Relaxed surfaces of Na (Im-3m)

Miller indices refer to the conventional cell with roughly a = 4.2 Å. A slab's termination, or an adsorbate's site, needn't be the most stable one. Unless it was free, the lattice is the bulk crystal's, which may come from another functional.

A (110) slab (Na5), relaxed in r2SCAN:
5
Lattice="3.6578 0 0 -1.2193 3.4486 0 0 0 26.7664" pbc="T T F"
Na 0 0 7.435
Na 1.219 1.724 10.38
Na 0 0 13.383
Na 1.219 1.724 16.387
Na 0 0 19.331

A (310) slab (Na24), relaxed in r2SCAN:
24
Lattice="4.2237 0 0 0 13.3565 0 0 0 30.8478" pbc="T T F"
Na 0 0.335 7.747
Na 0 4.048 8.733
Na 2.112 10.752 8.734
Na 0 7.792 9.73
Na 2.112 1.507 10.406
Na 0 12.038 11.366
Na 2.112 5.313 11.463
Na 2.112 9.214 12.4
Na 0 2.789 13.042
Na 0 6.706 14.079
Na 2.112 13.338 14.066
Na 0 10.523 15.145
Na 2.112 4.169 15.702
Na 0 1.354 16.782
Na 2.112 7.986 16.769
Na 2.112 11.904 17.806
Na 0 5.478 18.448
Na 0 9.379 19.385
Na 2.112 2.654 19.482
Na 0 13.185 20.442
Na 2.112 6.901 21.118
Na 0 3.941 22.113
Na 2.112 10.644 22.115
Na 2.112 1.001 23.1

A (431) slab (Na38), relaxed in r2SCAN:
38
Lattice="3.6578 0 0 -1.2193 24.8684 0 0 0 30.5583" pbc="T T F"
Na 3.499 0.072 7.705
Na -0.031 21.561 8.373
Na 2.285 9.091 8.473
Na 0.046 5.738 9.093
Na 1.254 18.191 9.131
Na 1.509 2.462 9.915
Na 2.481 14.788 9.941
Na 0.265 11.488 10.728
Na 1.123 23.909 10.856
Na 1.129 8.091 11.633
Na 2.41 20.551 11.592
Na 2.51 4.812 12.411
Na 0.009 17.201 12.354
Na 0.119 1.469 13.184
Na 1.222 13.863 13.244
Na 2.497 10.522 14.012
Na -0.078 22.932 14.108
Na -0.031 7.171 14.915
Na 1.172 19.576 14.864
Na 2.47 16.263 15.643
Na 1.266 3.857 15.695
Na 2.516 0.502 16.45
Na -0.058 12.912 16.546
Na 1.217 9.571 17.314
Na 2.32 21.965 17.374
Na -0.071 18.621 18.147
Na 2.429 6.232 18.204
Na 1.309 15.343 18.926
Na 0.028 2.883 18.966
Na 0.096 24.393 19.703
Na 2.174 11.946 19.83
Na -0.043 8.646 20.617
Na 0.93 20.972 20.643
Na 1.184 5.243 21.427
Na 2.392 17.695 21.465
Na 0.153 14.343 22.085
Na 2.469 1.873 22.185
Na -1.06 23.362 22.853

A (210) slab (Na32), relaxed in r2SCAN:
32
Lattice="4.2237 0 0 0 18.8889 0 0 0 29.9311" pbc="T T F"
Na 0 0.336 7.549
Na 2.112 16.272 8.415
Na 2.112 6.762 8.629
Na 0 3.736 9.182
Na 0 13.326 9.408
Na 2.112 10.291 10.107
Na 2.112 0.952 10.377
Na 0 16.991 11.21
Na 0 7.571 11.43
Na 2.112 4.672 12.039
Na 2.112 14.172 12.189
Na 0 11.276 12.917
Na 0 1.892 13.142
Na 2.112 17.93 14.005
Na 2.112 8.558 14.196
Na 0 5.655 14.906
Na 0 15.123 15.026
Na 2.112 12.219 15.735
Na 2.112 2.848 15.926
Na 0 18.886 16.789
Na 0 9.502 17.014
Na 2.112 6.605 17.742
Na 2.112 16.106 17.893
Na 0 13.207 18.501
Na 0 3.787 18.721
Na 2.112 0.937 19.554
Na 2.112 10.487 19.824
Na 0 7.452 20.523
Na 0 17.042 20.749
Na 2.112 14.015 21.302
Na 2.112 4.506 21.516
Na 0 1.553 22.382

A (210) slab (Na16), relaxed in r2SCAN:
16
Lattice="4.2237 0 0 0 9.4445 0 0 0 28.9867" pbc="T T F"
Na 0 0.202 7.598
Na 2.112 6.655 8.383
Na 0 3.649 9.196
Na 2.112 0.887 10.418
Na 0 7.497 11.207
Na 2.112 4.696 12.043
Na 0 1.923 13.124
Na 2.112 8.518 14.047
Na 0 5.649 14.94
Na 2.112 2.8 15.862
Na 0 0.026 16.943
Na 2.112 6.67 17.779
Na 0 3.836 18.569
Na 2.112 1.073 19.791
Na 0 7.511 20.604
Na 2.112 4.52 21.389

A (431) slab (Na19), relaxed in r2SCAN:
19
Lattice="3.6578 0 0 1.2193 12.4342 0 0 0 29.73" pbc="T T F"
Na 4.681 12.419 7.606
Na 2.445 9.096 8.282
Na 3.679 5.726 9.098
Na 1.432 2.412 9.864
Na 3.615 11.454 10.784
Na 1.21 8.126 11.547
Na 2.425 4.795 12.393
Na 3.673 1.451 13.181
Na 2.436 10.52 14.054
Na 3.658 7.174 14.865
Na 1.222 3.827 15.676
Na 2.424 0.462 16.549
Na 1.233 9.552 17.337
Na 2.448 6.221 18.183
Na 3.701 2.894 18.946
Na 2.225 11.935 19.866
Na 3.637 8.622 20.632
Na 1.213 5.251 21.448
Na 2.635 1.928 22.124

A (321) slab (Na28), relaxed in r2SCAN:
28
Lattice="3.6578 0 0 1.2193 18.2484 0 0 0 30.6236" pbc="T T F"
Na 3.468 0.041 7.593
Na 2.439 15.021 8.582
Na 3.498 5.81 8.696
Na 1.434 2.626 9.644
Na 3.679 11.717 9.695
Na 1.418 8.468 10.742
Na 3.617 17.581 10.852
Na 1.207 14.333 11.919
Na 2.389 5.206 11.99
Na 3.674 1.964 13.028
Na 2.422 11.084 13.058
Na 3.675 7.836 14.149
Na 2.431 16.944 14.207
Na 1.212 4.558 15.334
Na 3.665 13.69 15.29
Na 2.446 1.304 16.416
Na 1.202 10.412 16.474
Na 2.455 7.165 17.565
Na 1.203 16.284 17.596
Na 2.488 13.042 18.633
Na 3.67 3.916 18.705
Na 1.26 0.667 19.772
Na 3.459 9.78 19.881
Na 1.198 6.531 20.929
Na 3.443 15.623 20.98
Na 1.38 12.439 21.927
Na 2.438 3.228 22.041
Na 1.409 18.208 23.031

A (321) slab (Na14), relaxed in r2SCAN:
14
Lattice="3.6578 0 0 -1.2193 9.1242 0 0 0 29.4948" pbc="T T F"
Na 2.254 9.115 7.605
Na 0.018 5.863 8.565
Na 1.436 2.622 9.625
Na 1.166 8.453 10.853
Na 2.425 5.222 11.929
Na 0.012 1.97 13.018
Na -0.005 7.822 14.201
Na 1.224 4.56 15.293
Na 2.426 1.289 16.476
Na 2.452 7.16 17.566
Na 0.053 3.93 18.641
Na 1.002 0.637 19.87
Na 1.201 6.52 20.93
Na 2.623 3.268 21.89

A (211) slab (Na18), relaxed in r2SCAN:
18
Lattice="3.6578 0 0 0 11.9464 0 0 0 30.3388" pbc="T T F"
Na 3.443 11.895 7.697
Na 1.329 8.884 9.13
Na 1.257 3.007 9.233
Na 2.829 5.957 10.806
Na 2.238 11.921 10.956
Na 0.052 8.984 12.547
Na 3.58 2.946 12.639
Na 1.325 5.963 14.227
Na 1.155 11.944 14.382
Na 2.503 8.962 15.957
Na 2.333 2.997 16.111
Na 0.078 6.014 17.7
Na 3.606 11.922 17.792
Na 1.42 8.986 19.383
Na 0.829 3.003 19.533
Na 2.401 5.952 21.106
Na 2.329 0.076 21.208
Na 0.215 9.012 22.641

A (310) slab (Na12), relaxed in r2SCAN:
12
Lattice="4.2237 0 0 -2.1118 6.6782 0 0 0 29.5121" pbc="T T F"
Na 0 0.158 7.627
Na 0 3.901 8.595
Na 2.112 1.365 10.28
Na 2.112 5.246 11.304
Na 0 2.719 12.87
Na 0 6.628 13.984
Na 2.112 4.058 15.528
Na 0 1.288 16.642
Na 0 5.439 18.208
Na 2.112 2.642 19.232
Na 0 0.105 20.917
Na 0 3.849 21.885

A (211) slab (Na9), relaxed in r2SCAN:
9
Lattice="3.6578 0 0 0 5.9732 0 0 0 28.6145" pbc="T T F"
Na 3.526 0 7.533
Na 1.416 2.987 9.07
Na 2.376 0 10.882
Na 0.025 2.987 12.553
Na 1.219 0 14.307
Na 2.414 2.987 16.061
Na 0.063 0 17.732
Na 1.023 2.987 19.545
Na 2.57 0 21.081

A (411) slab (Na32), relaxed in r2SCAN:
32
Lattice="7.0042 0 0 -1.9102 10.8059 0 0 0 30.7485" pbc="T T F"
Na -1.549 10.619 7.664
Na 3.89 1.266 8.355
Na -0.421 6.941 8.499
Na 3.112 8.286 9.235
Na 0.641 3.105 9.342
Na 4.304 4.521 10.166
Na 0.107 9.868 10.612
Na 5.758 0.527 11.268
Na 1.285 6.036 11.562
Na 5.016 7.438 12.29
Na 2.583 2.164 12.381
Na 6.28 3.564 13.231
Na 1.983 9.04 13.505
Na -1.303 10.473 14.286
Na 3.243 5.113 14.498
Na -0.034 6.548 15.311
Na 4.491 1.256 15.437
Na 1.214 2.691 16.25
Na 3.85 8.137 16.462
Na 0.564 9.57 17.244
Na 5.181 4.24 17.517
Na 1.874 5.64 18.367
Na 6.446 0.367 18.458
Na 3.172 1.769 19.187
Na 5.703 7.277 19.481
Na 2.44 8.742 20.137
Na 0.153 3.283 20.582
Na 3.817 4.699 21.407
Na -0.565 10.324 21.514
Na 4.878 0.864 22.249
Na 0.568 6.539 22.394
Na 4.096 7.992 23.084

A (510) slab (Na19), relaxed in r2SCAN:
19
Lattice="4.2237 0 0 -2.1118 10.7683 0 0 0 29.73" pbc="T T F"
Na 0 0.235 7.565
Na 0 4.148 8.288
Na 0 8.134 8.854
Na 2.112 1.705 10.056
Na 2.112 5.805 10.821
Na 2.112 9.819 11.395
Na 0 3.324 12.462
Na 0 7.509 13.298
Na 2.112 0.741 13.934
Na 2.112 4.97 14.865
Na 2.112 9.199 15.796
Na 0 2.431 16.432
Na 0 6.616 17.268
Na 2.112 0.121 18.335
Na 2.112 4.135 18.909
Na 2.112 8.235 19.674
Na 0 1.806 20.876
Na 0 5.792 21.442
Na 0 9.705 22.165

A (510) slab (Na38), relaxed in r2SCAN:
38
Lattice="4.2237 0 0 0 21.5367 0 0 0 30.5583" pbc="T T F"
Na 0 0.341 7.701
Na 2.112 15.029 8.252
Na 0 4.291 8.426
Na 2.112 18.956 8.904
Na 0 8.204 9.064
Na 0 12.191 9.593
Na 2.112 1.823 10.201
Na 0 16.519 10.74
Na 2.112 5.891 10.983
Na 0 20.638 11.452
Na 2.112 9.886 11.606
Na 2.112 13.885 12.119
Na 0 3.424 12.623
Na 2.112 18.165 13.127
Na 0 7.56 13.456
Na 2.112 0.793 14.013
Na 0 11.594 14.051
Na 0 15.584 14.639
Na 2.112 5.059 15.02
Na 0 19.791 15.538
Na 2.112 9.266 15.919
Na 0 2.52 16.545
Na 2.112 13.256 16.507
Na 2.112 17.29 17.102
Na 0 6.685 17.431
Na 2.112 21.426 17.935
Na 0 10.965 18.439
Na 0 14.964 18.952
Na 2.112 4.212 19.106
Na 0 18.959 19.576
Na 2.112 8.331 19.818
Na 0 1.491 20.357
Na 2.112 12.659 20.966
Na 2.112 16.646 21.495
Na 0 5.894 21.655
Na 2.112 20.559 22.133
Na 0 9.821 22.306
Na 2.112 2.972 22.857

A (411) slab (Na16), relaxed in r2SCAN:
16
Lattice="5.9732 0 0 -2.9866 6.3355 0 0 0 29.753" pbc="T T F"
Na 0 0.339 7.498
Na 2.987 2.852 8.386
Na 0 5.524 9.294
Na 0 2.105 10.505
Na 2.987 4.927 11.363
Na 2.987 1.37 12.35
Na 0 4.24 13.383
Na 0 0.714 14.387
Na 2.987 3.51 15.366
Na 0 6.319 16.37
Na 0 2.853 17.403
Na 2.987 5.632 18.39
Na 2.987 2.119 19.248
Na 0 5.036 20.459
Na 0 1.372 21.367
Na 2.987 3.885 22.255

A (332) slab (Na34), relaxed in r2SCAN:
34
Lattice="7.0042 0 0 0 11.9464 0 0 0 30.1284" pbc="T T F"
Na 6.921 0.014 7.734
Na 1.862 3.249 8.329
Na 1.864 8.754 8.441
Na 3.509 0.032 9.211
Na 4.192 5.979 9.209
Na 5.695 2.825 10.085
Na 5.639 9.143 10.109
Na 0.697 5.99 10.797
Na 0.602 11.934 11.185
Na 2.535 3.032 11.842
Na 2.53 8.925 11.974
Na 4.379 0.021 12.82
Na 4.544 5.961 12.767
Na 6.401 2.968 13.681
Na 6.321 8.981 13.728
Na 1.294 5.991 14.505
Na 1.255 11.927 14.712
Na 3.202 3.006 15.416
Na 3.164 8.942 15.623
Na 5.061 0.019 16.447
Na 5.141 5.952 16.4
Na 0.078 2.966 17.308
Na 6.917 8.972 17.362
Na 1.927 6.008 18.154
Na 1.922 11.901 18.286
Na 3.855 2.999 18.943
Na 3.76 8.943 19.331
Na 5.766 0.162 20.044
Na 5.822 5.79 20.019
Na 0.948 2.955 20.917
Na 0.266 8.954 20.919
Na 2.593 6.179 21.687
Na 2.595 11.684 21.799
Na 4.541 2.972 22.394

A (100) slab (Na7), relaxed in r2SCAN:
7
Lattice="4.2237 0 0 0 4.2237 0 0 0 27.4911" pbc="T T F"
Na 0 0 7.407
Na 2.112 2.112 9.541
Na 0 0 11.627
Na 2.112 2.112 13.746
Na 0 0 15.864
Na 2.112 2.112 17.95
Na 0 0 20.084

A (332) slab (Na17), relaxed in r2SCAN:
17
Lattice="5.9732 0 0 0 7.0042 0 0 0 29.2279" pbc="T T F"
Na 0 6.905 7.576
Na 2.987 2.075 8.293
Na 0 3.707 9.369
Na 2.987 5.77 9.909
Na 0 0.566 11.054
Na 2.987 2.589 11.91
Na 0 4.439 12.857
Na 2.987 6.36 13.639
Na 0 1.273 14.614
Na 2.987 3.191 15.589
Na 0 5.112 16.37
Na 2.987 6.962 17.318
Na 0 1.981 18.174
Na 2.987 3.781 19.318
Na 0 5.844 19.859
Na 2.987 0.472 20.935
Na 0 2.646 21.652
